Relaxed surfaces of CuSiAsS (Pmn21)

Miller indices refer to the conventional cell with roughly a = 3.8 Å, b = 7.6 Å, c = 5.4 Å. A slab's termination, or an adsorbate's site, needn't be the most stable one. Unless it was free, the lattice is the bulk crystal's, which may come from another functional.

A (010) slab (4 As, 4 Cu, 4 S and 4 Si atoms), relaxed in r2SCAN:
16
Lattice="3.7684 0 0 0 5.3863 0 0 0 27.3185" pbc="T T F"
S 0 1.263 7
Cu 1.884 2.349 7.496
Si 0 0.299 8.869
As 1.884 4.216 8.893
As 0 1.495 10.927
Si 1.884 2.967 10.914
S 1.884 4.028 12.745
Cu 0 5.332 12.738
S 0 1.335 14.573
Cu 1.884 2.639 14.58
Si 0 0.274 16.405
As 1.884 4.188 16.391
As 0 1.523 18.426
Si 1.884 2.992 18.45
Cu 0 5.042 19.823
S 1.884 3.956 20.318
